Relaxed surfaces of Ta2AsSi3 (P3112)

Miller indices refer to the conventional cell with roughly a = 4.8 Å, c = 13.3 Å. A slab's termination, or an adsorbate's site, needn't be the most stable one. Unless it was free, the lattice is the bulk crystal's, which may come from another functional.

A (2-1-12) slab with H added as an adsorbate (12 As, 1 H, 36 Si and 24 Ta atoms), relaxed in r2SCAN with the first 36 atoms held:
73
Lattice="8.3662 0 0 0 14.0811 0 0 0 22.5633" pbc="T T F"
As 7.753 3.812 6.064
Si 4.75 3.654 6.283
As 1.594 8.34 6.325
Si 0.614 10.641 6.321
Si 3.512 10.811 6.25
Si 2.632 1.119 6.522
Si 5.693 1.254 6.495
Ta 2.1 3.691 6.507
Si 6.82 8.257 6.517
Ta 6.253 10.789 6.494
Si 4.767 12.924 6.73
As 7.767 12.883 6.731
Ta 8.353 1.348 6.781
Ta 4.199 8.341 6.787
Si 3.597 5.778 6.924
Si 0.768 5.749 6.971
Ta 6.269 5.739 7.128
Ta 2.074 12.778 7.121
Si 7.726 9.955 8.426
As 3.554 2.894 8.461
Ta 6.299 2.907 8.516
Ta 2.08 9.915 8.545
Si 0.663 2.914 8.619
Si 4.831 9.961 8.58
Ta 4.219 0.398 8.821
Si 7 0.385 8.788
Ta 0.037 7.438 8.777
Si 2.831 7.429 8.812
Si 1.309 0.441 8.907
As 5.523 7.469 8.914
Ta 6.258 12.018 9.205
Si 0.625 12.069 9.198
Ta 2.102 4.952 9.29
Si 4.85 5.008 9.25
Si 7.694 4.97 9.319
As 3.478 12.026 9.308
As 7.663 2.061 10.747
Si 3.513 9.108 10.739
Ta 2.078 2.066 10.826
Si 0.67 9.071 10.811
Ta 6.293 9.134 10.771
Si 4.803 2.013 10.872
As 1.337 6.606 11.146
Si 7.017 6.654 11.244
Si 5.493 13.634 11.15
Ta 4.22 6.645 11.285
Ta 0.029 13.69 11.259
Si 2.813 13.7 11.286
Si 4.844 11.162 11.445
Si 0.64 4.105 11.484
Ta 6.264 4.167 11.507
Ta 2.118 11.168 11.544
As 7.745 11.189 11.601
Si 3.539 4.123 11.657
Ta 6.262 1.299 12.926
Ta 2.09 8.341 12.929
Si 4.959 8.331 13.089
Si 7.782 8.303 13.122
Si 0.624 1.195 13.29
As 3.584 1.205 13.301
Ta 0.022 5.734 13.27
Ta 4.175 12.735 13.283
Si 6.818 12.959 13.544
Si 2.646 5.835 13.561
Ta 6.288 10.385 13.556
Si 1.517 12.828 13.555
Ta 2.088 3.3 13.703
Si 4.815 3.443 13.729
As 5.78 5.734 13.729
Si 7.664 3.273 13.816
Si 0.566 10.423 13.779
As 3.573 10.262 14.002
H 2.372 2.92 15.431

A (2-1-12) slab with H added as an adsorbate (12 As, 1 H, 36 Si and 24 Ta atoms), relaxed in r2SCAN with the first 36 atoms held:
73
Lattice="8.3662 0 0 0 14.0811 0 0 0 22.5633" pbc="T T F"
As 7.753 3.812 6.064
Si 4.75 3.654 6.283
As 1.594 8.34 6.325
Si 0.614 10.641 6.321
Si 3.512 10.811 6.25
Si 2.632 1.119 6.522
Si 5.693 1.254 6.495
Ta 2.1 3.691 6.507
Si 6.82 8.257 6.517
Ta 6.253 10.789 6.494
Si 4.767 12.924 6.73
As 7.767 12.883 6.731
Ta 8.353 1.348 6.781
Ta 4.199 8.341 6.787
Si 3.597 5.778 6.924
Si 0.768 5.749 6.971
Ta 6.269 5.739 7.128
Ta 2.074 12.778 7.121
Si 7.726 9.955 8.426
As 3.554 2.894 8.461
Ta 6.299 2.907 8.516
Ta 2.08 9.915 8.545
Si 0.663 2.914 8.619
Si 4.831 9.961 8.58
Ta 4.219 0.398 8.821
Si 7 0.385 8.788
Ta 0.037 7.438 8.777
Si 2.831 7.429 8.812
Si 1.309 0.441 8.907
As 5.523 7.469 8.914
Ta 6.258 12.018 9.205
Si 0.625 12.069 9.198
Ta 2.102 4.952 9.29
Si 4.85 5.008 9.25
Si 7.694 4.97 9.319
As 3.478 12.026 9.308
Ta 2.061 2.093 10.744
As 7.667 2.063 10.744
Si 3.523 9.111 10.744
Si 0.68 9.068 10.813
Ta 6.286 9.123 10.778
Si 4.782 1.999 10.894
As 1.346 6.608 11.15
Si 5.449 13.677 11.187
Ta 4.223 6.631 11.298
Si 7.018 6.644 11.265
Ta 8.346 13.683 11.255
Si 2.796 13.794 11.399
Si 0.664 4.107 11.517
Ta 6.285 4.145 11.522
Ta 2.128 11.176 11.545
Si 4.853 11.183 11.461
Si 3.528 4.077 11.622
As 7.733 11.17 11.598
Ta 2.098 8.346 12.932
Ta 6.348 1.292 12.994
Si 0.831 1.211 13.13
Si 4.956 8.323 13.098
Si 7.784 8.296 13.147
Ta 0.044 5.743 13.286
Ta 4.159 12.77 13.31
Si 2.668 5.815 13.545
Si 1.518 12.854 13.522
Si 6.865 12.913 13.51
Ta 2.168 3.271 13.631
Si 4.81 3.381 13.647
Ta 6.284 10.376 13.564
As 5.805 5.707 13.735
Si 7.809 3.252 13.831
Si 0.564 10.427 13.772
As 3.569 10.284 13.995
As 3.823 1.221 14.192
H 7.026 0.228 14.458

A (2-1-12) slab with H added as an adsorbate (12 As, 1 H, 36 Si and 24 Ta atoms), relaxed in r2SCAN with the first 36 atoms held:
73
Lattice="8.3662 0 0 0 14.0811 0 0 0 22.5633" pbc="T T F"
As 7.753 3.812 6.064
Si 4.75 3.654 6.283
As 1.594 8.34 6.325
Si 0.614 10.641 6.321
Si 3.512 10.811 6.25
Si 2.632 1.119 6.522
Si 5.693 1.254 6.495
Ta 2.1 3.691 6.507
Si 6.82 8.257 6.517
Ta 6.253 10.789 6.494
Si 4.767 12.924 6.73
As 7.767 12.883 6.731
Ta 8.353 1.348 6.781
Ta 4.199 8.341 6.787
Si 3.597 5.778 6.924
Si 0.768 5.749 6.971
Ta 6.269 5.739 7.128
Ta 2.074 12.778 7.121
Si 7.726 9.955 8.426
As 3.554 2.894 8.461
Ta 6.299 2.907 8.516
Ta 2.08 9.915 8.545
Si 0.663 2.914 8.619
Si 4.831 9.961 8.58
Ta 4.219 0.398 8.821
Si 7 0.385 8.788
Ta 0.037 7.438 8.777
Si 2.831 7.429 8.812
Si 1.309 0.441 8.907
As 5.523 7.469 8.914
Ta 6.258 12.018 9.205
Si 0.625 12.069 9.198
Ta 2.102 4.952 9.29
Si 4.85 5.008 9.25
Si 7.694 4.97 9.319
As 3.478 12.026 9.308
Si 3.515 9.108 10.748
As 7.664 2.061 10.755
Si 0.648 9.098 10.793
Ta 6.29 9.139 10.766
Ta 2.078 2.05 10.857
Si 4.814 2.01 10.862
As 1.314 6.64 11.13
Si 5.488 13.643 11.149
Si 7.002 6.659 11.24
Ta 0.032 13.689 11.234
Ta 4.199 6.641 11.304
Si 2.822 13.684 11.268
Si 4.848 11.165 11.446
Si 0.682 4.115 11.48
Ta 6.28 4.174 11.532
Si 3.538 4.105 11.62
Ta 2.118 11.155 11.557
As 7.745 11.198 11.604
Ta 6.257 1.305 12.935
Ta 2.111 8.324 12.974
Si 7.776 8.303 13.115
Si 4.981 8.357 13.066
Si 0.593 1.162 13.323
As 3.576 1.203 13.321
Ta 8.348 5.729 13.256
Ta 4.175 12.741 13.275
Si 2.635 5.829 13.522
Si 6.821 12.97 13.533
Ta 2.072 3.303 13.573
Ta 6.296 10.4 13.556
Si 1.506 12.831 13.555
Si 4.779 3.431 13.742
As 5.731 5.737 13.729
Si 7.685 3.265 13.816
Si 0.573 10.413 13.8
As 3.601 10.289 14.016
H 2.796 7.272 14.439

A (2-1-12) slab with S added as an adsorbate (12 As, 1 S, 36 Si and 24 Ta atoms), relaxed in r2SCAN with the first 36 atoms held:
73
Lattice="8.3662 0 0 0 14.0811 0 0 0 22.5633" pbc="T T F"
As 7.753 3.812 6.064
Si 4.75 3.654 6.283
As 1.594 8.34 6.325
Si 0.614 10.641 6.321
Si 3.512 10.811 6.25
Si 2.632 1.119 6.522
Si 5.693 1.254 6.495
Ta 2.1 3.691 6.507
Si 6.82 8.257 6.517
Ta 6.253 10.789 6.494
Si 4.767 12.924 6.73
As 7.767 12.883 6.731
Ta 8.353 1.348 6.781
Ta 4.199 8.341 6.787
Si 3.597 5.778 6.924
Si 0.768 5.749 6.971
Ta 6.269 5.739 7.128
Ta 2.074 12.778 7.121
Si 7.726 9.955 8.426
As 3.554 2.894 8.461
Ta 6.299 2.907 8.516
Ta 2.08 9.915 8.545
Si 0.663 2.914 8.619
Si 4.831 9.961 8.58
Ta 4.219 0.398 8.821
Si 7 0.385 8.788
Ta 0.037 7.438 8.777
Si 2.831 7.429 8.812
Si 1.309 0.441 8.907
As 5.523 7.469 8.914
Ta 6.258 12.018 9.205
Si 0.625 12.069 9.198
Ta 2.102 4.952 9.29
Si 4.85 5.008 9.25
Si 7.694 4.97 9.319
As 3.478 12.026 9.308
As 7.675 2.061 10.743
Si 3.516 9.119 10.731
Si 4.816 2.018 10.842
Ta 2.084 2.083 10.819
Si 0.654 9.101 10.818
Ta 6.281 9.114 10.753
As 1.329 6.615 11.113
Si 7.025 6.648 11.225
Si 5.507 13.644 11.211
Ta 0.042 13.69 11.221
Ta 4.228 6.647 11.274
Si 2.838 13.721 11.276
Si 0.663 4.125 11.476
Ta 6.281 4.159 11.525
Si 4.878 11.163 11.521
Si 3.552 4.127 11.613
Ta 2.115 11.189 11.557
As 7.692 11.201 11.644
Ta 6.289 1.388 12.934
Ta 2.085 8.309 12.9
Si 4.95 8.326 13.082
Si 7.783 8.28 13.093
Si 0.633 1.283 13.271
Ta 0.036 5.753 13.252
As 3.626 1.217 13.36
Ta 4.137 12.739 13.358
Si 2.653 5.837 13.523
Ta 2.104 3.335 13.57
Ta 6.303 10.325 13.612
Si 1.44 12.803 13.608
Si 4.796 3.48 13.729
As 5.794 5.769 13.712
Si 7.727 3.317 13.844
Si 0.567 10.345 13.769
Si 7.544 13.452 13.875
As 3.473 10.234 13.972
S 6.025 12.268 15.043

A (2-1-12) slab with S added as an adsorbate (12 As, 1 S, 36 Si and 24 Ta atoms), relaxed in r2SCAN with the first 36 atoms held:
73
Lattice="8.3662 0 0 0 14.0811 0 0 0 22.5633" pbc="T T F"
As 7.753 3.812 6.064
Si 4.75 3.654 6.283
As 1.594 8.34 6.325
Si 0.614 10.641 6.321
Si 3.512 10.811 6.25
Si 2.632 1.119 6.522
Si 5.693 1.254 6.495
Ta 2.1 3.691 6.507
Si 6.82 8.257 6.517
Ta 6.253 10.789 6.494
Si 4.767 12.924 6.73
As 7.767 12.883 6.731
Ta 8.353 1.348 6.781
Ta 4.199 8.341 6.787
Si 3.597 5.778 6.924
Si 0.768 5.749 6.971
Ta 6.269 5.739 7.128
Ta 2.074 12.778 7.121
Si 7.726 9.955 8.426
As 3.554 2.894 8.461
Ta 6.299 2.907 8.516
Ta 2.08 9.915 8.545
Si 0.663 2.914 8.619
Si 4.831 9.961 8.58
Ta 4.219 0.398 8.821
Si 7 0.385 8.788
Ta 0.037 7.438 8.777
Si 2.831 7.429 8.812
Si 1.309 0.441 8.907
As 5.523 7.469 8.914
Ta 6.258 12.018 9.205
Si 0.625 12.069 9.198
Ta 2.102 4.952 9.29
Si 4.85 5.008 9.25
Si 7.694 4.97 9.319
As 3.478 12.026 9.308
Si 3.517 9.108 10.742
As 7.663 2.061 10.759
Si 0.67 9.081 10.805
Ta 6.292 9.139 10.762
Si 4.807 2.017 10.867
Ta 2.072 2.069 10.854
As 1.352 6.623 11.138
Si 5.478 13.63 11.137
Si 7.044 6.663 11.239
Ta 0.022 13.682 11.24
Ta 4.244 6.632 11.28
Si 2.81 13.692 11.257
Si 4.845 11.167 11.441
Si 0.672 4.131 11.523
Ta 2.119 11.171 11.542
Si 3.546 4.124 11.65
Ta 6.27 4.178 11.561
As 7.738 11.189 11.601
Ta 6.225 1.252 12.924
Ta 2.08 8.35 12.927
Si 4.945 8.348 13.075
Si 7.777 8.304 13.132
Si 0.614 1.107 13.338
As 3.558 1.203 13.268
Ta 0.051 5.776 13.309
Ta 4.163 12.736 13.274
Si 2.755 5.838 13.476
Ta 2.04 3.299 13.64
Ta 6.281 10.389 13.554
Si 1.516 12.798 13.577
Si 6.811 12.946 13.552
Si 7.649 3.155 13.713
As 5.69 5.778 13.688
Si 4.775 3.403 13.808
Si 0.56 10.427 13.785
As 3.567 10.266 13.996
S 0.284 4.189 15.306

A (2-1-12) slab (12 As, 36 Si and 24 Ta atoms), relaxed in r2SCAN with the first 36 atoms held:
72
Lattice="8.3662 0 0 0 14.0811 0 0 0 22.5633" pbc="T T F"
As 7.753 3.812 6.064
Si 4.75 3.654 6.283
As 1.594 8.34 6.325
Si 0.614 10.641 6.321
Si 3.512 10.811 6.25
Si 2.632 1.119 6.522
Si 5.693 1.254 6.495
Ta 2.1 3.691 6.507
Si 6.82 8.257 6.517
Ta 6.253 10.789 6.494
Si 4.767 12.924 6.73
As 7.767 12.883 6.731
Ta 8.353 1.348 6.781
Ta 4.199 8.341 6.787
Si 3.597 5.778 6.924
Si 0.768 5.749 6.971
Ta 6.269 5.739 7.128
Ta 2.074 12.778 7.121
Si 7.726 9.955 8.426
As 3.554 2.894 8.461
Ta 6.299 2.907 8.516
Ta 2.08 9.915 8.545
Si 0.663 2.914 8.619
Si 4.831 9.961 8.58
Ta 4.219 0.398 8.821
Si 7 0.385 8.788
Ta 0.037 7.438 8.777
Si 2.831 7.429 8.812
Si 1.309 0.441 8.907
As 5.523 7.469 8.914
Ta 6.258 12.018 9.205
Si 0.625 12.069 9.198
Ta 2.102 4.952 9.29
Si 4.85 5.008 9.25
Si 7.694 4.97 9.319
As 3.478 12.026 9.308
Si 3.51 9.113 10.743
As 7.66 2.057 10.754
Si 0.669 9.076 10.812
Ta 6.288 9.134 10.77
Si 4.808 2.014 10.864
Ta 2.077 2.07 10.861
As 1.335 6.613 11.142
Si 7.015 6.655 11.244
Si 5.493 13.642 11.152
Ta 0.036 13.686 11.233
Ta 4.218 6.649 11.286
Si 2.82 13.698 11.267
Si 4.846 11.167 11.444
Si 0.645 4.119 11.482
Ta 6.265 4.169 11.52
Si 3.543 4.131 11.635
Ta 2.117 11.178 11.552
As 7.74 11.192 11.6
Ta 6.256 1.305 12.94
Ta 2.085 8.341 12.931
Si 4.96 8.335 13.088
Si 7.777 8.306 13.129
Si 0.58 1.154 13.334
As 3.581 1.202 13.325
Ta 0.015 5.741 13.272
Ta 4.169 12.735 13.281
Si 2.635 5.825 13.543
Si 6.819 12.967 13.535
Ta 2.068 3.295 13.565
Ta 6.285 10.392 13.553
Si 1.509 12.836 13.564
Si 4.794 3.443 13.739
As 5.774 5.744 13.734
Si 7.692 3.271 13.817
Si 0.561 10.428 13.78
As 3.571 10.262 14.005

A (11-22) slab (12 As, 36 Si and 24 Ta atoms), relaxed in r2SCAN:
72
Lattice="8.3662 0 0 0 14.0811 0 0 0 22.556" pbc="T T F"
As 1.842 10.092 7.001
As 3.557 0.443 7.365
Si 0.586 0.278 7.458
Si 5.088 7.57 7.568
Si 7.746 7.622 7.615
Ta 2.076 7.575 7.739
Si 6.759 9.838 7.656
Ta 6.295 0.384 7.773
Si 2.561 2.925 7.754
Si 5.676 2.939 7.844
As 3.579 5.425 7.936
Ta 8.316 2.838 8.001
Ta 4.164 9.886 8.013
Si 0.583 5.414 8.082
Si 7.697 12.311 8.09
Si 4.804 12.41 8.121
Ta 2.1 12.382 8.252
Ta 6.274 5.437 8.404
Si 4.736 1.23 9.601
Si 0.693 8.379 9.703
Ta 2.073 1.214 9.755
As 7.713 1.25 9.873
Si 3.534 8.298 9.87
Ta 6.301 8.288 9.911
Ta 4.143 3.76 10.031
Si 1.31 3.725 10.066
Si 2.763 10.722 10.112
As 5.496 10.779 10.117
Si 6.966 3.704 10.177
Ta 8.256 10.796 10.184
Ta 2.139 6.185 10.407
Si 3.528 13.181 10.371
Ta 6.275 13.259 10.433
Si 4.871 6.209 10.545
As 7.77 6.187 10.478
Si 0.689 13.224 10.474
Si 0.688 2.075 12.011
As 3.587 2.097 12.078
Ta 6.322 2.099 12.149
Ta 2.092 9.105 12.123
Si 4.872 9.141 12.082
Si 7.711 9.183 12.185
Si 2.783 4.579 12.379
As 1.313 11.586 12.439
Ta 4.073 11.568 12.372
Si 6.946 11.643 12.444
Ta 8.326 4.523 12.524
Si 5.494 4.559 12.49
Ta 2.118 14.077 12.645
As 3.53 7.034 12.683
Si 7.717 14.066 12.686
Ta 6.257 7.069 12.801
Si 4.876 13.985 12.853
Si 0.553 7.054 12.955
Ta 2.091 2.847 14.152
Ta 6.283 9.982 14.304
Si 0.621 9.955 14.435
Si 4.766 2.87 14.474
Si 3.514 10.054 14.466
Ta 8.347 12.478 14.543
As 7.762 2.859 14.62
Ta 4.133 5.445 14.555
Si 1.493 5.344 14.712
Ta 6.259 0.709 14.817
Si 6.744 5.359 14.802
Ta 2.112 7.9 14.783
Si 3.563 0.661 14.941
Si 2.576 12.527 14.9
Si 0.905 0.714 14.988
Si 4.769 8.006 15.098
As 7.74 7.84 15.191
As 6.026 12.273 15.554

A (11-22) slab with H added as an adsorbate (12 As, 1 H, 36 Si and 24 Ta atoms), relaxed in r2SCAN with the first 36 atoms held:
73
Lattice="8.3662 0 0 0 14.0811 0 0 0 22.556" pbc="T T F"
As 1.842 10.092 5.751
As 3.557 0.443 6.115
Si 0.586 0.278 6.208
Si 5.088 7.57 6.318
Si 7.746 7.622 6.365
Si 6.759 9.838 6.406
Ta 6.295 0.384 6.523
Si 2.561 2.925 6.504
Ta 2.076 7.575 6.489
Si 5.676 2.939 6.594
As 3.579 5.425 6.686
Ta 8.316 2.838 6.751
Si 0.583 5.414 6.832
Ta 4.164 9.886 6.763
Si 7.697 12.311 6.84
Si 4.804 12.41 6.871
Ta 2.1 12.382 7.002
Ta 6.274 5.437 7.154
Si 4.736 1.23 8.351
Ta 2.073 1.214 8.505
Si 0.693 8.379 8.453
As 7.713 1.25 8.623
Si 3.534 8.298 8.62
Ta 6.301 8.288 8.661
Si 1.31 3.725 8.816
Ta 4.143 3.76 8.781
Si 6.966 3.704 8.927
Si 2.763 10.722 8.862
As 5.496 10.779 8.867
Ta 8.256 10.796 8.934
Si 3.528 13.181 9.121
Ta 2.139 6.185 9.157
As 7.77 6.187 9.228
Si 0.689 13.224 9.224
Ta 6.275 13.259 9.183
Si 4.871 6.209 9.295
Si 0.681 2.075 10.775
As 3.573 2.097 10.808
Si 4.874 9.136 10.829
Ta 6.321 2.105 10.917
Ta 2.089 9.103 10.877
Si 7.707 9.18 10.932
Si 2.786 4.577 11.13
Ta 4.083 11.566 11.125
Ta 8.336 4.534 11.243
Si 5.499 4.561 11.221
As 1.304 11.587 11.184
Si 6.948 11.647 11.196
As 3.531 7.036 11.431
Ta 2.117 14.074 11.386
Si 7.726 14.077 11.449
Ta 6.255 7.058 11.563
Si 4.879 13.991 11.57
Si 0.55 7.056 11.706
Ta 2.1 2.841 12.916
Ta 6.274 9.978 13.042
Si 4.759 2.853 13.227
Si 0.616 9.948 13.181
Si 3.511 10.049 13.216
Ta 4.144 5.441 13.294
Ta 8.343 12.476 13.297
As 7.826 2.901 13.387
Si 1.483 5.341 13.45
Si 6.768 5.28 13.523
Ta 2.117 7.899 13.53
Si 3.543 0.622 13.643
Ta 6.207 0.709 13.589
Si 2.567 12.502 13.642
Si 0.951 0.686 13.759
Si 4.77 8 13.849
As 7.748 7.841 13.942
As 6.018 12.271 14.295
H 5.588 2.166 14.631

A (11-22) slab with H added as an adsorbate (12 As, 1 H, 36 Si and 24 Ta atoms), relaxed in r2SCAN with the first 36 atoms held:
73
Lattice="8.3662 0 0 0 14.0811 0 0 0 22.556" pbc="T T F"
As 1.842 10.092 5.751
As 3.557 0.443 6.115
Si 0.586 0.278 6.208
Si 5.088 7.57 6.318
Si 7.746 7.622 6.365
Si 6.759 9.838 6.406
Ta 6.295 0.384 6.523
Si 2.561 2.925 6.504
Ta 2.076 7.575 6.489
Si 5.676 2.939 6.594
As 3.579 5.425 6.686
Ta 8.316 2.838 6.751
Si 0.583 5.414 6.832
Ta 4.164 9.886 6.763
Si 7.697 12.311 6.84
Si 4.804 12.41 6.871
Ta 2.1 12.382 7.002
Ta 6.274 5.437 7.154
Si 4.736 1.23 8.351
Ta 2.073 1.214 8.505
Si 0.693 8.379 8.453
As 7.713 1.25 8.623
Si 3.534 8.298 8.62
Ta 6.301 8.288 8.661
Si 1.31 3.725 8.816
Ta 4.143 3.76 8.781
Si 6.966 3.704 8.927
Si 2.763 10.722 8.862
As 5.496 10.779 8.867
Ta 8.256 10.796 8.934
Si 3.528 13.181 9.121
Ta 2.139 6.185 9.157
As 7.77 6.187 9.228
Si 0.689 13.224 9.224
Ta 6.275 13.259 9.183
Si 4.871 6.209 9.295
Si 0.68 2.074 10.762
As 3.587 2.101 10.83
Si 4.871 9.141 10.823
Ta 6.322 2.091 10.869
Ta 2.09 9.109 10.869
Si 7.711 9.177 10.925
Si 2.777 4.585 11.125
Ta 4.089 11.57 11.139
Si 5.497 4.553 11.241
As 1.311 11.589 11.191
Si 6.954 11.644 11.191
Ta 8.326 4.523 11.275
Ta 2.116 0.002 11.386
As 3.528 7.036 11.432
Si 7.74 14.072 11.427
Ta 6.252 7.066 11.547
Si 4.862 14.017 11.597
Si 0.549 7.054 11.702
Ta 2.083 2.853 12.896
Ta 6.272 9.965 13.028
Si 4.764 2.872 13.194
Si 0.61 9.946 13.176
Si 3.497 10.039 13.207
As 7.746 2.843 13.323
Ta 4.128 5.438 13.3
Ta 8.341 12.48 13.287
Si 1.479 5.343 13.467
Si 6.742 5.343 13.536
Ta 2.106 7.893 13.532
Si 2.565 12.524 13.629
Si 0.914 0.712 13.749
Si 3.536 0.66 13.662
Ta 6.221 0.72 13.681
Si 4.761 8.001 13.847
As 7.736 7.837 13.942
As 5.976 12.26 14.23
H 5.816 1.362 15.302

A (11-22) slab with H added as an adsorbate (12 As, 1 H, 36 Si and 24 Ta atoms), relaxed in r2SCAN with the first 36 atoms held:
73
Lattice="8.3662 0 0 0 14.0811 0 0 0 22.556" pbc="T T F"
As 1.842 10.092 5.751
As 3.557 0.443 6.115
Si 0.586 0.278 6.208
Si 5.088 7.57 6.318
Si 7.746 7.622 6.365
Si 6.759 9.838 6.406
Ta 6.295 0.384 6.523
Si 2.561 2.925 6.504
Ta 2.076 7.575 6.489
Si 5.676 2.939 6.594
As 3.579 5.425 6.686
Ta 8.316 2.838 6.751
Si 0.583 5.414 6.832
Ta 4.164 9.886 6.763
Si 7.697 12.311 6.84
Si 4.804 12.41 6.871
Ta 2.1 12.382 7.002
Ta 6.274 5.437 7.154
Si 4.736 1.23 8.351
Ta 2.073 1.214 8.505
Si 0.693 8.379 8.453
As 7.713 1.25 8.623
Si 3.534 8.298 8.62
Ta 6.301 8.288 8.661
Si 1.31 3.725 8.816
Ta 4.143 3.76 8.781
Si 6.966 3.704 8.927
Si 2.763 10.722 8.862
As 5.496 10.779 8.867
Ta 8.256 10.796 8.934
Si 3.528 13.181 9.121
Ta 2.139 6.185 9.157
As 7.77 6.187 9.228
Si 0.689 13.224 9.224
Ta 6.275 13.259 9.183
Si 4.871 6.209 9.295
Si 0.691 2.084 10.764
As 3.582 2.093 10.832
Ta 6.32 2.085 10.885
Ta 2.085 9.112 10.864
Si 4.895 9.121 10.851
Si 7.697 9.162 10.935
Si 2.769 4.585 11.13
Ta 4.064 11.556 11.126
Si 5.46 4.547 11.166
As 1.305 11.59 11.179
Si 6.942 11.639 11.191
Ta 8.304 4.539 11.265
As 3.52 7.049 11.431
Ta 2.11 14.078 11.386
Si 7.719 14.059 11.433
Ta 6.257 7.01 11.631
Si 4.875 13.982 11.577
Si 0.543 7.052 11.752
Ta 2.093 2.842 12.916
Ta 6.275 9.989 13.053
Si 4.786 2.878 13.217
Si 0.617 9.951 13.175
Si 3.518 10.028 13.219
As 7.727 2.821 13.3
Ta 4.133 5.43 13.262
Ta 8.342 12.476 13.298
Si 1.531 5.334 13.452
Ta 2.116 7.889 13.545
Ta 6.239 0.68 13.552
Si 6.691 5.156 13.592
Si 2.572 12.518 13.633
Si 3.573 0.644 13.675
Si 0.977 0.674 13.772
Si 4.778 7.974 13.868
As 7.771 7.933 13.971
As 6.032 12.261 14.33
H 7.519 5.287 14.836

A (11-22) slab with S added as an adsorbate (12 As, 1 S, 36 Si and 24 Ta atoms), relaxed in r2SCAN with the first 36 atoms held:
73
Lattice="8.3662 0 0 0 14.0811 0 0 0 22.556" pbc="T T F"
As 1.842 10.092 5.751
As 3.557 0.443 6.115
Si 0.586 0.278 6.208
Si 5.088 7.57 6.318
Si 7.746 7.622 6.365
Si 6.759 9.838 6.406
Ta 6.295 0.384 6.523
Si 2.561 2.925 6.504
Ta 2.076 7.575 6.489
Si 5.676 2.939 6.594
As 3.579 5.425 6.686
Ta 8.316 2.838 6.751
Si 0.583 5.414 6.832
Ta 4.164 9.886 6.763
Si 7.697 12.311 6.84
Si 4.804 12.41 6.871
Ta 2.1 12.382 7.002
Ta 6.274 5.437 7.154
Si 4.736 1.23 8.351
Ta 2.073 1.214 8.505
Si 0.693 8.379 8.453
As 7.713 1.25 8.623
Si 3.534 8.298 8.62
Ta 6.301 8.288 8.661
Si 1.31 3.725 8.816
Ta 4.143 3.76 8.781
Si 6.966 3.704 8.927
Si 2.763 10.722 8.862
As 5.496 10.779 8.867
Ta 8.256 10.796 8.934
Si 3.528 13.181 9.121
Ta 2.139 6.185 9.157
As 7.77 6.187 9.228
Si 0.689 13.224 9.224
Ta 6.275 13.259 9.183
Si 4.871 6.209 9.295
Si 0.688 2.073 10.754
As 3.584 2.094 10.82
Si 4.864 9.133 10.823
Ta 6.32 2.086 10.886
Ta 2.084 9.107 10.862
Si 7.704 9.173 10.942
Si 2.778 4.571 11.118
Ta 4.081 11.566 11.126
Si 5.487 4.546 11.24
Ta 8.32 4.522 11.23
As 1.315 11.592 11.174
Si 6.963 11.654 11.17
Ta 2.12 14.077 11.394
Si 7.722 14.071 11.43
As 3.494 7.024 11.467
Ta 6.238 7.051 11.604
Si 4.875 13.987 11.599
Si 0.549 7.053 11.724
Ta 2.091 2.856 12.896
Ta 6.312 10.05 13.036
Si 0.627 9.946 13.138
Si 4.768 2.881 13.225
Si 3.455 10.093 13.24
As 7.763 2.86 13.346
Ta 4.118 5.422 13.338
Ta 8.348 12.483 13.283
Si 1.336 5.318 13.472
Ta 6.265 0.719 13.554
Si 6.866 5.309 13.562
Ta 2.129 7.874 13.619
Si 0.919 0.716 13.743
Si 3.569 0.674 13.679
Si 4.835 8.131 13.735
Si 2.571 12.55 13.659
As 7.761 7.902 14.004
As 6.027 12.29 14.306
S 3.873 7.038 15.319

A (11-22) slab with S added as an adsorbate (12 As, 1 S, 36 Si and 24 Ta atoms), relaxed in r2SCAN with the first 36 atoms held:
73
Lattice="8.3662 0 0 0 14.0811 0 0 0 22.556" pbc="T T F"
As 1.842 10.092 5.751
As 3.557 0.443 6.115
Si 0.586 0.278 6.208
Si 5.088 7.57 6.318
Si 7.746 7.622 6.365
Si 6.759 9.838 6.406
Ta 6.295 0.384 6.523
Si 2.561 2.925 6.504
Ta 2.076 7.575 6.489
Si 5.676 2.939 6.594
As 3.579 5.425 6.686
Ta 8.316 2.838 6.751
Si 0.583 5.414 6.832
Ta 4.164 9.886 6.763
Si 7.697 12.311 6.84
Si 4.804 12.41 6.871
Ta 2.1 12.382 7.002
Ta 6.274 5.437 7.154
Si 4.736 1.23 8.351
Ta 2.073 1.214 8.505
Si 0.693 8.379 8.453
As 7.713 1.25 8.623
Si 3.534 8.298 8.62
Ta 6.301 8.288 8.661
Si 1.31 3.725 8.816
Ta 4.143 3.76 8.781
Si 6.966 3.704 8.927
Si 2.763 10.722 8.862
As 5.496 10.779 8.867
Ta 8.256 10.796 8.934
Si 3.528 13.181 9.121
Ta 2.139 6.185 9.157
As 7.77 6.187 9.228
Si 0.689 13.224 9.224
Ta 6.275 13.259 9.183
Si 4.871 6.209 9.295
Si 0.679 2.075 10.765
As 3.561 2.11 10.809
Si 4.861 9.134 10.81
Ta 6.308 2.086 10.886
Ta 2.078 9.113 10.85
Si 7.712 9.153 10.902
Si 2.771 4.592 11.123
Ta 8.324 4.536 11.235
Si 5.485 4.561 11.209
As 1.322 11.601 11.192
Ta 4.126 11.573 11.209
Si 7.003 11.626 11.16
Ta 2.101 0.005 11.43
As 3.512 7.036 11.426
Si 7.72 14.069 11.447
Ta 6.246 7.055 11.551
Si 4.852 14.022 11.564
Si 0.552 7.049 11.71
Ta 2.095 2.865 12.898
Ta 6.256 9.932 12.963
Si 4.783 2.933 13.189
Si 0.592 9.94 13.179
Si 3.471 9.964 13.199
As 7.767 2.904 13.285
Ta 4.131 5.445 13.29
Ta 8.322 12.474 13.308
Si 1.476 5.331 13.483
Si 6.754 5.33 13.547
Ta 6.261 0.793 13.588
Ta 2.096 7.868 13.55
Si 2.616 12.496 13.628
Si 3.655 0.736 13.7
As 5.618 12.299 13.73
Si 4.769 7.971 13.836
Si 1.306 0.659 13.922
As 7.733 7.839 13.955
S 7.992 0.038 15.217
